Relaxed structures from a DFT study of the reaction BH3(g) → BH2* + H* (dissociative adsorption; BH2 goes to the Ge atom and H to the Si atom) at the two atoms of one dimer (bare Si and bare Ge) on clean Si0.75Ge0.25(001)-2×1, strained to the lattice of Si (−1.0%)

They can include metastable forms and reference structures, such as a clean host or a free molecule. Learned potentials proposed many of the starting structures, and made any amorphous part.

A slab (BGe28H35Si84), relaxed in r2SCAN+rVV10 with the first 64 atoms held:
148
Lattice="15.3748 0 0 0 15.3748 0 0 0 25" pbc="T T F"
H 1.922 0.796 6.033
H 5.766 0.796 6.033
H 9.609 0.796 6.033
H 13.453 0.758 6
H 1.922 3.047 6.033
H 5.766 3.047 6.033
H 9.609 3.047 6.033
H 13.453 3.085 6
H 1.922 4.64 6.033
H 5.766 4.64 6.033
H 9.609 4.602 6
H 13.453 4.602 6
H 1.922 6.891 6.033
H 5.766 6.891 6.033
H 9.609 6.929 6
H 13.453 6.929 6
H 1.922 8.446 6
H 5.766 8.483 6.033
H 9.609 8.483 6.033
H 13.453 8.483 6.033
H 5.766 10.735 6.033
H 9.609 10.735 6.033
H 13.453 10.735 6.033
H 1.922 10.773 6
H 1.922 12.327 6.033
H 5.766 12.327 6.033
H 9.609 12.327 6.033
H 13.453 12.327 6.033
H 1.922 14.579 6.033
H 5.766 14.579 6.033
H 9.609 14.579 6.033
H 13.453 14.579 6.033
Si 1.922 1.922 7.009
Si 5.766 1.922 7.009
Si 9.609 1.922 7.009
Ge 13.453 1.922 7.009
Si 1.922 5.766 7.009
Si 5.766 5.766 7.009
Ge 9.609 5.766 7.009
Ge 13.453 5.766 7.009
Ge 1.922 9.609 7.009
Si 5.766 9.609 7.009
Si 9.609 9.609 7.009
Si 13.453 9.609 7.009
Si 1.922 13.453 7.009
Si 5.766 13.453 7.009
Si 9.609 13.453 7.009
Si 13.453 13.453 7.009
Si 0 1.922 8.391
Ge 3.844 1.922 8.391
Si 7.687 1.922 8.391
Si 11.531 1.922 8.391
Ge 0 5.766 8.391
Si 3.844 5.766 8.391
Si 7.687 5.766 8.391
Si 11.531 5.766 8.391
Si 0 9.609 8.391
Si 3.844 9.609 8.391
Si 7.687 9.609 8.391
Si 11.531 9.609 8.391
Ge 0 13.453 8.391
Ge 3.844 13.453 8.391
Si 7.687 13.453 8.391
Si 11.531 13.453 8.391
Si 7.603 3.846 9.736
Si 11.564 3.84 9.733
Si 7.651 11.53 9.738
Si 11.538 11.533 9.732
Si 7.675 0.002 9.763
Ge 11.584 0 9.797
Si 15.356 0.025 9.776
Si 15.324 3.816 9.774
Si 3.843 3.868 9.772
Si 0.021 7.714 9.768
Si 3.897 7.691 9.755
Ge 7.667 7.684 9.796
Ge 11.57 7.687 9.787
Si 3.843 11.509 9.764
Si 15.349 11.507 9.764
Ge 3.906 15.371 9.841
Ge 9.58 3.832 11.031
Si 1.964 7.697 11.05
Si 9.595 11.528 11.01
Si 1.907 0.009 11.081
Si 9.601 -0.001 11.087
Si 1.889 3.839 11.055
Si 9.628 7.68 11.126
Si 1.904 11.531 11.056
Si 13.424 3.805 11.201
Si 5.728 3.855 11.195
Si 5.755 7.692 11.234
Ge 13.432 11.535 11.225
Ge 5.747 11.551 11.231
Si 13.506 0.007 11.256
Ge 13.521 7.713 11.269
Si 5.839 15.355 11.26
Si 1.906 1.925 12.4
Si 9.588 1.911 12.429
Si 9.599 5.743 12.418
Si 1.91 5.767 12.379
Si 1.925 9.614 12.398
Si 9.605 9.642 12.378
Si 9.584 13.427 12.366
Si 1.92 13.458 12.392
Si 13.407 1.922 12.64
Ge 5.725 1.937 12.651
Ge 13.475 5.71 12.685
Ge 5.743 5.763 12.671
Ge 5.788 9.591 12.716
Si 13.469 9.638 12.711
Si 5.783 13.473 12.689
Si 13.497 13.473 12.651
Si 3.692 1.828 13.944
Si 11.416 1.821 13.932
Si 11.415 5.763 13.929
Si 3.695 5.874 13.941
Si 11.422 9.588 13.908
Si 0.11 13.332 13.933
Si 7.808 13.331 13.931
Si 3.744 13.596 13.909
Ge 11.452 13.561 13.934
Ge 0.046 2.026 13.967
Ge 7.754 2.045 14.034
Si 0.145 5.648 13.961
Ge 7.817 5.661 14.013
Si 3.717 9.464 13.956
Si 0.117 9.734 13.95
Si 7.871 9.753 13.955
Si 2.824 3.852 14.678
Si 0.99 7.696 14.68
Ge 2.871 11.54 14.739
Si 10.483 11.551 14.719
Si 0.978 15.349 14.701
Si 8.69 15.358 14.673
Si 10.522 3.797 14.76
Si 8.543 7.736 14.92
Ge 10.992 7.687 15.292
Si 10.906 0.026 15.413
Si 3.201 7.671 15.415
Si 0.571 11.54 15.441
Ge 3.265 0.004 15.536
Si 0.625 3.868 15.463
Si 8.268 11.555 15.457
Ge 8.269 3.848 15.708
H 8.275 7.759 16.509
B 9.61 7.723 16.886
H 9.618 6.677 17.464
H 9.672 8.767 17.462

A slab (BGe28H35Si84), relaxed in r2SCAN+rVV10 with the first 64 atoms held:
148
Lattice="15.3748 0 0 0 15.3748 0 0 0 25" pbc="T T F"
H 1.922 0.796 6.033
H 5.766 0.796 6.033
H 9.609 0.796 6.033
H 13.453 0.758 6
H 1.922 3.047 6.033
H 5.766 3.047 6.033
H 9.609 3.047 6.033
H 13.453 3.085 6
H 1.922 4.64 6.033
H 5.766 4.64 6.033
H 9.609 4.602 6
H 13.453 4.602 6
H 1.922 6.891 6.033
H 5.766 6.891 6.033
H 9.609 6.929 6
H 13.453 6.929 6
H 1.922 8.446 6
H 5.766 8.483 6.033
H 9.609 8.483 6.033
H 13.453 8.483 6.033
H 5.766 10.735 6.033
H 9.609 10.735 6.033
H 13.453 10.735 6.033
H 1.922 10.773 6
H 1.922 12.327 6.033
H 5.766 12.327 6.033
H 9.609 12.327 6.033
H 13.453 12.327 6.033
H 1.922 14.579 6.033
H 5.766 14.579 6.033
H 9.609 14.579 6.033
H 13.453 14.579 6.033
Si 1.922 1.922 7.009
Si 5.766 1.922 7.009
Si 9.609 1.922 7.009
Ge 13.453 1.922 7.009
Si 1.922 5.766 7.009
Si 5.766 5.766 7.009
Ge 9.609 5.766 7.009
Ge 13.453 5.766 7.009
Ge 1.922 9.609 7.009
Si 5.766 9.609 7.009
Si 9.609 9.609 7.009
Si 13.453 9.609 7.009
Si 1.922 13.453 7.009
Si 5.766 13.453 7.009
Si 9.609 13.453 7.009
Si 13.453 13.453 7.009
Si 0 1.922 8.391
Ge 3.844 1.922 8.391
Si 7.687 1.922 8.391
Si 11.531 1.922 8.391
Ge 0 5.766 8.391
Si 3.844 5.766 8.391
Si 7.687 5.766 8.391
Si 11.531 5.766 8.391
Si 0 9.609 8.391
Si 3.844 9.609 8.391
Si 7.687 9.609 8.391
Si 11.531 9.609 8.391
Ge 0 13.453 8.391
Ge 3.844 13.453 8.391
Si 7.687 13.453 8.391
Si 11.531 13.453 8.391
Si 7.603 3.845 9.737
Si 11.563 3.84 9.733
Si 7.653 11.531 9.739
Si 11.535 11.532 9.734
Si 7.675 0.002 9.762
Ge 11.585 0 9.797
Si 15.355 0.026 9.778
Si 15.327 3.814 9.772
Si 3.844 3.867 9.77
Si 0.022 7.714 9.769
Si 3.898 7.691 9.754
Ge 7.664 7.684 9.798
Ge 11.561 7.687 9.788
Si 3.846 11.509 9.764
Si 15.353 11.509 9.761
Ge 3.905 15.371 9.84
Ge 9.579 3.832 11.036
Si 9.593 11.526 11.018
Si 1.907 0.009 11.081
Si 1.891 3.838 11.054
Si 1.965 7.697 11.05
Si 9.624 7.681 11.135
Si 1.907 11.532 11.054
Si 9.601 15.373 11.085
Si 13.427 3.799 11.193
Si 5.727 3.857 11.194
Si 5.751 7.689 11.238
Ge 5.748 11.548 11.232
Ge 13.436 11.544 11.217
Si 13.504 0.009 11.259
Ge 13.515 7.716 11.264
Si 5.837 15.355 11.259
Si 1.905 1.925 12.399
Si 9.586 1.908 12.43
Si 9.578 5.742 12.426
Si 1.912 5.765 12.377
Si 1.928 9.616 12.397
Si 9.584 9.642 12.392
Si 9.583 13.43 12.367
Si 1.92 13.458 12.392
Ge 5.723 1.937 12.648
Si 13.405 1.924 12.645
Ge 13.496 5.706 12.67
Ge 5.751 5.757 12.675
Ge 5.794 9.591 12.717
Si 13.49 9.647 12.698
Si 5.782 13.473 12.686
Si 13.496 13.474 12.656
Si 3.691 1.829 13.944
Si 11.411 1.816 13.937
Si 11.435 5.686 13.909
Si 3.699 5.871 13.937
Si 11.444 9.671 13.886
Si 0.111 13.332 13.934
Si 7.805 13.337 13.929
Si 3.744 13.595 13.909
Ge 11.45 13.575 13.94
Ge 0.046 2.027 13.968
Ge 7.751 2.041 14.033
Si 0.152 5.646 13.963
Ge 7.81 5.706 14.031
Si 3.722 9.464 13.951
Si 0.126 9.738 13.951
Si 7.86 9.699 13.981
Si 2.824 3.854 14.679
Si 0.993 7.697 14.677
Ge 2.876 11.538 14.741
Si 10.445 11.589 14.729
Si 0.979 15.35 14.7
Si 8.689 15.358 14.676
Si 10.474 3.767 14.772
Ge 10.658 7.688 14.919
Si 8.279 7.741 15.2
Si 10.906 0.03 15.426
Si 3.203 7.671 15.407
Si 0.575 11.542 15.444
Si 8.233 11.548 15.439
Ge 3.266 0.005 15.535
Si 0.624 3.867 15.468
Ge 8.228 3.857 15.698
H 10.83 7.705 16.585
B 9.422 7.723 16.897
H 9.419 6.679 17.484
H 9.455 8.766 17.484
